Relaxed surfaces of C3V4Pd2 (R-3m)

Miller indices refer to the conventional cell with roughly a = 2.9 Å, c = 40.7 Å. A slab's termination, or an adsorbate's site, needn't be the most stable one. Unless it was free, the lattice is the bulk crystal's, which may come from another functional.

A (0001) slab (3 C, 2 Pd and 4 V atoms), relaxed in RPBE:
9
Lattice="2.9206 0 0 -1.4603 2.5293 0 0 0 25.9182" pbc="T T F"
Pd 0 0 7.308
V 0 1.686 9.413
C 0 0 10.483
V 1.46 0.843 11.718
C 0 1.686 12.959
V 0 0 14.2
C 1.46 0.843 15.435
V 0 1.686 16.506
Pd 1.46 0.843 18.61

A (0001) slab with CO added as an adsorbate (10 C, 1 O, 6 Pd and 12 V atoms), relaxed in RPBE with the first 18 atoms held:
29
Lattice="0 5.0586 0 -4.3809 2.5293 0 0 0 25.9182" pbc="T T F"
Pd 0 0 6.058
Pd -1.46 2.529 6.058
Pd -2.921 5.059 6.058
V -2.921 1.686 8.163
V 0 1.686 8.163
V -1.46 4.216 8.163
C 0 0 9.233
C -1.46 2.529 9.233
C -2.921 5.059 9.233
V -1.46 0.843 10.468
V -2.921 3.372 10.468
V 0 3.372 10.468
C -2.921 1.686 11.709
C 0 1.686 11.709
C -1.46 4.216 11.709
V 0 0 12.95
V -1.46 2.529 12.95
V -2.921 5.059 12.95
C -1.46 0.842 14.193
C -2.921 3.373 14.193
C -0.001 3.372 14.193
V 0 1.686 15.245
V -1.46 4.215 15.245
V -2.921 6.744 15.268
Pd -2.922 3.334 17.443
Pd -4.351 5.917 17.443
Pd -1.493 5.917 17.442
C -2.922 6.741 18.82
O -2.922 6.741 19.999

A (0001) slab with CO added as an adsorbate (10 C, 1 O, 6 Pd and 12 V atoms), relaxed in RPBE with the first 18 atoms held:
29
Lattice="0 5.0586 0 -4.3809 2.5293 0 0 0 25.9182" pbc="T T F"
Pd 0 0 6.058
Pd -1.46 2.529 6.058
Pd -2.921 5.059 6.058
V -2.921 1.686 8.163
V 0 1.686 8.163
V -1.46 4.216 8.163
C 0 0 9.233
C -1.46 2.529 9.233
C -2.921 5.059 9.233
V -1.46 0.843 10.468
V -2.921 3.372 10.468
V 0 3.372 10.468
C -2.921 1.686 11.709
C 0 1.686 11.709
C -1.46 4.216 11.709
V 0 0 12.95
V -1.46 2.529 12.95
V -2.921 5.059 12.95
C -1.466 0.846 14.192
C -2.915 3.375 14.193
C 0 3.366 14.192
V -2.924 1.688 15.251
V 0 1.682 15.251
V -1.456 4.217 15.251
Pd -2.953 3.348 17.435
Pd -4.378 5.937 17.434
Pd -1.424 5.878 17.435
C -4.379 7.584 18.843
O -4.378 7.582 20.02
